Relaxed structures from a DFT study of Al on Si's site in a stack of amorphous SiO2 between TiN(001) electrodes with 1.7 more O per nm²

They can include metastable forms and reference structures, such as a clean host or a free molecule. Learned potentials proposed many of the starting structures, and made any amorphous part.

A periodic cell (AlN65O92Si43Ti65), relaxed in r2SCAN:
266
Lattice="10.79 0 0 0 10.79 0 -0.142 -1.2255 29.3194" pbc="T T T"
N 3.235 2.678 0.049
N 4.901 5.147 0.039
N 2.394 6.872 0.033
N 4.001 9.315 0.045
N 1.551 0.191 0.117
Ti 3.629 0.548 0.093
N 5.741 1.015 0.116
Ti 7.832 1.373 0.129
N 9.93 1.843 0.082
Ti 9.578 3.939 0.091
N 0.775 4.331 0.064
N 9.032 6.019 0.149
Ti 4.426 7.299 0.054
N 6.585 7.687 0.114
N 10.687 8.501 0.139
N 8.247 10.159 0.061
Ti 1.188 2.266 0.198
Ti 2.819 4.742 0.16
Ti 8.645 8.103 0.214
Ti 10.288 10.589 0.224
N 3.662 0.601 2.141
N 5.339 3.102 2.117
N 2.832 4.764 2.141
Ti 4.937 5.168 2.132
N 6.979 5.581 2.124
N 4.476 7.24 2.141
N 6.137 9.735 2.145
Ti 1.599 0.134 2.21
Ti 5.733 1.024 2.163
N 7.805 1.45 2.158
Ti 9.872 1.881 2.189
N 1.181 2.266 2.166
Ti 3.306 2.678 2.161
N 9.457 3.927 2.16
Ti 0.719 4.378 2.196
Ti 9.041 5.97 2.193
N 0.336 6.417 2.157
Ti 2.414 6.885 2.169
Ti 6.525 7.637 2.187
N 8.637 8.078 2.194
Ti 10.762 8.464 2.228
N 1.994 8.904 2.163
Ti 4.042 9.316 2.154
Ti 8.201 10.171 2.205
N 10.294 10.567 2.198
Ti 7.382 3.518 2.275
Ti 3.668 0.607 4.221
N 1.587 0.182 4.296
N 5.729 1.015 4.275
Ti 7.812 1.412 4.286
N 9.885 1.849 4.318
Ti 1.167 2.261 4.302
N 3.241 2.676 4.265
Ti 5.298 3.103 4.317
N 7.397 3.52 4.285
Ti 9.487 3.924 4.278
N 0.756 4.345 4.295
Ti 2.831 4.76 4.254
N 4.902 5.173 4.266
Ti 6.959 5.603 4.253
N 9.05 5.996 4.311
Ti 0.344 6.419 4.293
N 2.403 6.839 4.291
Ti 4.476 7.244 4.283
N 6.553 7.665 4.298
Ti 8.632 8.074 4.326
N 10.719 8.479 4.309
N 4.066 9.325 4.287
Ti 6.152 9.724 4.293
N 8.218 10.141 4.304
Ti 10.287 10.559 4.288
Ti 1.993 8.902 4.373
N 10.296 -0.239 6.436
Ti 1.624 0.173 6.403
N 3.664 0.615 6.426
Ti 5.697 1.012 6.376
N 7.8 1.435 6.419
N 1.167 2.261 6.372
Ti 3.221 2.659 6.355
N 5.32 3.107 6.398
Ti 7.422 3.553 6.392
Ti 0.709 4.356 6.405
N 2.826 4.76 6.412
Ti 4.929 5.189 6.4
N 6.974 5.583 6.445
Ti 9.029 5.957 6.429
Ti 2.414 6.839 6.412
N 4.477 7.252 6.438
Ti 6.544 7.626 6.41
N 8.632 8.056 6.423
Ti 10.716 8.46 6.409
Ti 4.082 9.356 6.418
N 6.146 9.727 6.421
Ti 8.204 10.134 6.396
Ti 9.89 1.849 6.453
N 9.464 3.908 6.476
N 0.331 6.406 6.459
N 2.004 8.898 6.454
Ti 7.767 1.41 8.391
Ti 1.209 2.236 8.412
N 3.235 2.713 8.379
Ti 5.311 3.121 8.369
N 0.751 4.299 8.427
Ti 2.834 4.737 8.448
Ti 8.626 8.038 8.422
Ti 10.264 -0.336 8.494
N 1.622 0.177 8.475
N 5.739 1.044 8.499
N 7.375 3.514 8.519
N 4.889 5.179 8.539
N 2.433 6.821 8.521
Ti 4.472 7.243 8.477
N 6.55 7.641 8.472
N 10.698 8.453 8.543
Ti 2.003 8.929 8.484
N 4.069 9.391 8.489
N 8.231 10.141 8.475
N 9.034 5.978 8.558
Ti 6.15 9.76 8.58
N 9.859 1.781 8.698
Ti 9.433 3.976 8.693
Ti 0.362 6.402 8.674
Ti 3.698 0.704 8.771
Ti 6.932 5.601 8.797
O 1.169 2.143 10.445
O 6.328 9.621 10.435
O 0.537 6.023 10.482
O 10.423 -0.174 10.595
O 3.654 1.444 10.567
Al 10.262 1.686 10.65
O 9.545 3.576 10.718
O 6.879 5.779 10.653
O 2.647 4.14 10.843
O 4.124 8.079 10.873
O 1.711 8.819 10.867
Si 2.574 2.474 11.195
Si 1.509 5.22 11.474
Si 5.414 8.939 11.517
Si 0.593 9.798 11.618
O 8.508 7.57 11.779
Si 2.78 7.924 11.796
Si 7.152 6.653 11.964
O 2.421 6.397 12.114
Si 9.998 3.511 12.333
O 10.091 1.908 12.39
O 6.047 7.741 12.375
O 1.44 0.033 12.484
O 0.604 4.361 12.49
O 4.918 10.092 12.529
O 10.652 8.787 12.617
O 2.499 2.309 12.82
Si 9.35 8.007 13.102
O 7.281 5.769 13.311
O 2.988 8.585 13.259
Si 1.992 0.998 13.644
O 9.102 4.019 13.577
O 9.728 6.61 13.846
Si 4.037 9.704 13.824
Si 8.62 5.439 14.147
O 8.545 8.968 14.138
O 3.251 0.224 14.338
O 0.896 1.242 14.804
O 4.994 9.058 14.941
O 8.33 5.484 15.738
Si 8.713 9.287 15.73
O 9.971 -0.479 15.958
Si 0.417 0.579 16.21
O 7.211 9.725 16.282
O 9.203 7.919 16.439
Si 5.641 9.206 16.41
O 1.818 0.085 16.907
Si 9.118 6.366 16.851
O 10.546 5.641 17.087
O 4.531 -0.655 17.198
O 10.546 1.692 17.166
O 5.684 7.751 17.152
Si 3.014 -0.522 17.83
O 2.39 8.791 18.127
O 8.409 6.376 18.298
O 1.894 6.106 18.368
Si 0.523 5.24 18.463
O 0.574 3.63 18.639
Si 10.547 2.22 18.685
Si 5.6 7.344 18.723
O 6.064 5.793 18.946
Si 2.533 7.454 19.01
O 3.287 0.386 19.165
O 8.997 2.296 19.208
O 4.097 7.27 19.281
O 6.32 8.603 19.501
O 0.54 1.164 19.632
O 6.912 0.543 19.73
O 10.454 5.725 19.763
Si 8.943 6.284 19.823
O 6.651 3.195 19.946
Si 7.693 1.937 20.125
Si 6.467 4.804 20.177
Si 6.376 -0.849 20.448
O 1.842 7.727 20.456
O 8.98 7.737 20.465
O 7.933 5.324 20.655
Si 3.482 0.29 20.783
O 10.146 -0.81 20.932
O 4.855 -0.589 21.02
Si 0.513 0.322 21.016
O 2.463 5.182 20.953
O 2.015 -0.254 21.301
O 5.296 5.044 21.265
Si 9.021 8.959 21.497
O 3.692 1.663 21.65
Si 2.008 6.635 21.63
O 7.524 9.599 21.566
O 8.201 1.723 21.665
Si 3.829 5.184 21.895
O 0.03 1.323 22.194
O 0.698 6.663 22.525
O 3.426 6.673 22.498
Si 9.362 1.676 22.803
O 9.505 8.412 22.945
O 3.656 4.008 22.955
Si 3.692 2.408 23.098
O 9.127 5.838 23.184
O 9.506 3.174 23.386
Si 10.203 7.026 23.422
O 7.093 4.093 23.723
O 5.146 2.153 23.83
O 2.336 2.078 23.943
Si 8.671 4.463 23.893
O 9.046 0.574 23.983
Si 6.121 3.153 24.649
O -0.036 7.195 24.935
O 3.88 0.121 25.112
O 1.783 9.199 25.054
Si 1.445 2.176 25.291
O 9.068 4.719 25.434
Si 9.702 0.218 25.451
O 0.32 1.029 25.452
O 0.677 3.571 25.528
O 5.133 4.143 25.481
O 4.144 8.229 25.533
O 6.29 6.58 25.585
O 7.13 2.41 25.674
Si 3.224 9.524 25.682
Si 0.555 8.42 25.822
O 10.106 9.491 25.873
Si 10.218 4.151 26.401
Si 5.795 5.251 26.433
Si 5.294 7.563 26.43
O 2.498 1.96 26.524
O 8.622 0.616 26.613
Si 3.741 0.914 26.569
Si 7.964 2.077 27.02
O 3.237 -0.57 27.239
O 9.396 2.947 27.215
O 4.642 6.189 27.237
O 1.215 7.963 27.222
O 4.994 1.57 27.259
O 6.882 4.609 27.384
O -0.004 5.212 27.426
O 5.995 8.591 27.394
N 7.379 2.109 28.66
Ti 1.719 7.709 29.042
Ti 5.111 1.831 29.168
Ti 6.841 4.479 29.282
Ti 0.192 5.227 29.285
Ti 6.067 8.519 29.292

A periodic cell (AlN65O92Si43Ti65), relaxed in r2SCAN:
266
Lattice="10.79 0 0 0 10.79 0 -0.142 -1.2255 29.3194" pbc="T T T"
N 4.902 5.148 0.042
N 2.393 6.871 0.034
N 4.003 9.316 0.047
N 1.551 0.193 0.119
Ti 3.63 0.549 0.095
N 5.74 1.014 0.118
Ti 7.831 1.371 0.13
N 9.929 1.842 0.086
N 3.234 2.678 0.051
Ti 9.578 3.938 0.092
N 0.775 4.331 0.066
Ti 4.429 7.298 0.055
N 6.584 7.686 0.113
N 10.687 8.501 0.138
N 8.247 10.16 0.061
Ti 1.191 2.264 0.2
Ti 2.818 4.743 0.162
N 9.031 6.018 0.15
Ti 8.644 8.104 0.216
Ti 10.287 10.59 0.224
N 3.663 0.602 2.146
N 5.339 3.102 2.12
N 2.832 4.764 2.143
Ti 4.939 5.167 2.135
N 6.979 5.58 2.124
N 4.475 7.239 2.142
N 6.137 9.735 2.148
Ti 1.598 0.135 2.213
Ti 5.734 1.023 2.166
N 7.805 1.45 2.161
Ti 9.872 1.88 2.193
N 1.181 2.266 2.17
Ti 3.306 2.677 2.162
N 9.456 3.926 2.152
Ti 0.719 4.378 2.198
Ti 9.041 5.971 2.197
N 0.336 6.417 2.158
Ti 2.413 6.885 2.171
Ti 6.525 7.638 2.188
N 8.637 8.078 2.194
Ti 10.762 8.463 2.226
N 1.994 8.905 2.163
Ti 4.042 9.317 2.156
Ti 8.201 10.173 2.206
N 10.293 10.568 2.201
Ti 7.38 3.517 2.279
Ti 3.669 0.609 4.23
N 1.588 0.182 4.3
N 5.728 1.016 4.279
Ti 7.81 1.412 4.295
N 9.885 1.85 4.325
Ti 1.169 2.262 4.311
N 3.241 2.677 4.27
Ti 5.295 3.102 4.32
N 7.398 3.519 4.29
Ti 9.488 3.923 4.26
N 0.754 4.345 4.299
Ti 2.829 4.758 4.258
N 4.901 5.173 4.268
Ti 6.959 5.601 4.262
N 9.05 5.994 4.31
Ti 0.343 6.417 4.299
N 2.403 6.839 4.29
Ti 4.477 7.244 4.281
N 6.553 7.666 4.298
Ti 8.633 8.077 4.321
N 10.719 8.478 4.306
N 4.067 9.325 4.289
Ti 6.153 9.726 4.298
N 8.217 10.142 4.305
Ti 10.287 10.559 4.3
Ti 1.992 8.903 4.37
N 10.296 -0.238 6.43
Ti 1.624 0.176 6.41
N 3.663 0.616 6.434
Ti 5.7 1.014 6.383
N 7.801 1.438 6.429
N 1.164 2.262 6.383
Ti 3.216 2.662 6.363
N 5.321 3.108 6.405
Ti 7.434 3.55 6.397
Ti 0.693 4.349 6.414
N 2.823 4.758 6.417
Ti 4.932 5.19 6.399
N 6.973 5.583 6.448
Ti 9.027 5.951 6.419
Ti 2.419 6.836 6.407
N 4.478 7.252 6.435
Ti 6.543 7.629 6.405
N 8.633 8.054 6.42
Ti 10.718 8.455 6.405
Ti 4.083 9.354 6.418
N 6.146 9.73 6.423
Ti 8.203 10.139 6.399
Ti 9.886 1.86 6.454
N 9.462 3.907 6.465
N 0.332 6.403 6.458
N 2.005 8.898 6.452
Ti 7.767 1.411 8.408
Ti 1.207 2.255 8.421
N 3.232 2.714 8.389
Ti 5.304 3.119 8.375
N 0.735 4.296 8.438
Ti 2.845 4.741 8.447
Ti 8.622 8.043 8.415
N 1.613 0.173 8.484
N 5.742 1.044 8.508
N 7.38 3.521 8.526
N 4.885 5.179 8.541
N 9.032 5.991 8.546
N 2.442 6.822 8.51
Ti 4.473 7.247 8.477
N 6.55 7.649 8.463
N 10.705 8.442 8.535
Ti 2.015 8.922 8.477
N 4.068 9.385 8.499
N 8.233 10.137 8.479
Ti 10.271 10.419 8.463
Ti 6.156 9.758 8.581
Ti 0.365 6.407 8.665
Ti 3.696 0.696 8.761
N 9.846 1.785 8.79
Ti 6.919 5.613 8.787
Ti 9.399 4.019 8.854
O 6.34 9.614 10.437
O 1.167 2.125 10.478
O 0.604 6.048 10.476
O 10.448 -0.334 10.612
O 3.656 1.421 10.571
Al 10.35 1.45 10.629
O 6.855 5.82 10.645
O 9.396 4.006 10.732
O 2.663 4.111 10.851
O 4.175 8.019 10.893
O 1.769 8.76 10.895
Si 2.588 2.452 11.206
Si 1.525 5.194 11.473
Si 5.441 8.926 11.526
Si 0.638 9.69 11.655
O 8.553 7.536 11.803
Si 2.832 7.856 11.818
Si 7.173 6.649 11.973
O 9.863 1.985 12.18
Si 9.909 3.592 12.241
O 2.454 6.338 12.154
O 0.586 4.311 12.44
O 6.106 7.768 12.413
O 1.39 0.025 12.492
O 4.911 10.08 12.523
O 10.724 8.688 12.676
O 2.506 2.275 12.832
Si 9.38 7.961 13.138
O 7.284 5.742 13.308
O 3.018 8.54 13.274
O 9.112 3.998 13.594
Si 1.996 0.966 13.653
Si 4.053 9.676 13.828
O 9.725 6.57 13.898
O 8.584 8.959 14.147
Si 8.606 5.404 14.171
O 3.242 0.18 14.344
O 0.883 1.22 14.795
O 5.022 9.052 14.943
Si 8.729 9.269 15.744
O 8.301 5.455 15.76
O 9.987 -0.501 15.986
Si 0.423 0.57 16.218
O 7.227 9.716 16.289
O 9.199 7.894 16.449
Si 5.657 9.198 16.418
O 1.834 0.091 16.906
Si 9.105 6.341 16.861
O 10.531 5.611 17.092
O 4.542 -0.664 17.199
O 10.554 1.691 17.164
O 5.698 7.742 17.156
Si 3.024 -0.527 17.829
O 2.393 8.786 18.116
O 8.404 6.362 18.311
O 1.884 6.103 18.36
Si 0.519 5.228 18.469
Si 10.55 2.211 18.687
O 0.579 3.619 18.651
Si 5.602 7.333 18.726
O 6.063 5.782 18.951
Si 2.53 7.449 19.001
O 3.294 0.376 19.167
O 8.999 2.284 19.206
O 4.094 7.258 19.269
O 6.317 8.593 19.508
O 0.541 1.147 19.627
O 6.912 0.532 19.729
O 10.454 5.715 19.77
Si 8.941 6.271 19.835
O 6.652 3.184 19.942
Si 7.694 1.926 20.123
Si 6.466 4.791 20.181
O 1.843 7.726 20.448
O 8.975 7.725 20.476
Si 6.376 9.933 20.452
O 7.931 5.31 20.664
Si 3.484 0.282 20.786
O 10.148 -0.823 20.932
O 2.46 5.182 20.946
O 4.856 -0.596 21.026
Si 0.514 0.31 21.015
O 2.017 -0.263 21.3
O 5.292 5.027 21.265
Si 9.02 8.951 21.502
O 3.692 1.658 21.649
Si 2.009 6.636 21.624
O 7.525 9.594 21.57
O 8.202 1.714 21.663
Si 3.825 5.178 21.892
O 0.03 1.315 22.19
O 0.703 6.671 22.522
O 3.429 6.671 22.49
Si 9.363 1.668 22.801
O 3.644 4.005 22.953
O 9.504 8.408 22.952
Si 3.69 2.405 23.097
O 9.137 5.831 23.179
O 9.509 3.167 23.382
Si 10.208 7.023 23.423
O 7.097 4.09 23.716
O 5.146 2.155 23.824
O 2.336 2.069 23.941
Si 8.676 4.457 23.888
O 9.047 0.567 23.981
Si 6.124 3.152 24.644
O -0.029 7.19 24.936
O 3.884 0.121 25.112
O 1.786 9.198 25.054
Si 1.445 2.172 25.29
Si 9.702 0.212 25.449
O 0.319 1.025 25.448
O 9.069 4.714 25.43
O 0.678 3.567 25.525
O 5.137 4.144 25.474
O 4.148 8.229 25.53
O 6.295 6.581 25.585
O 7.132 2.408 25.67
Si 3.227 9.523 25.681
Si 0.559 8.417 25.823
O 10.108 9.486 25.872
Si 10.219 4.147 26.398
Si 5.798 5.251 26.43
Si 5.297 7.563 26.429
O 2.498 1.957 26.523
O 8.622 0.612 26.61
Si 3.743 0.914 26.569
Si 7.964 2.074 27.017
O 3.24 -0.572 27.239
O 9.397 2.943 27.213
O 4.644 6.188 27.235
O 1.22 7.962 27.224
O 4.994 1.571 27.26
O 6.883 4.607 27.382
O -0.005 5.208 27.424
O 5.996 8.591 27.395
N 7.38 2.107 28.658
Ti 1.719 7.709 29.047
Ti 5.11 1.83 29.172
Ti 6.841 4.48 29.279
Ti 0.193 5.227 29.283
Ti 6.064 8.519 29.293
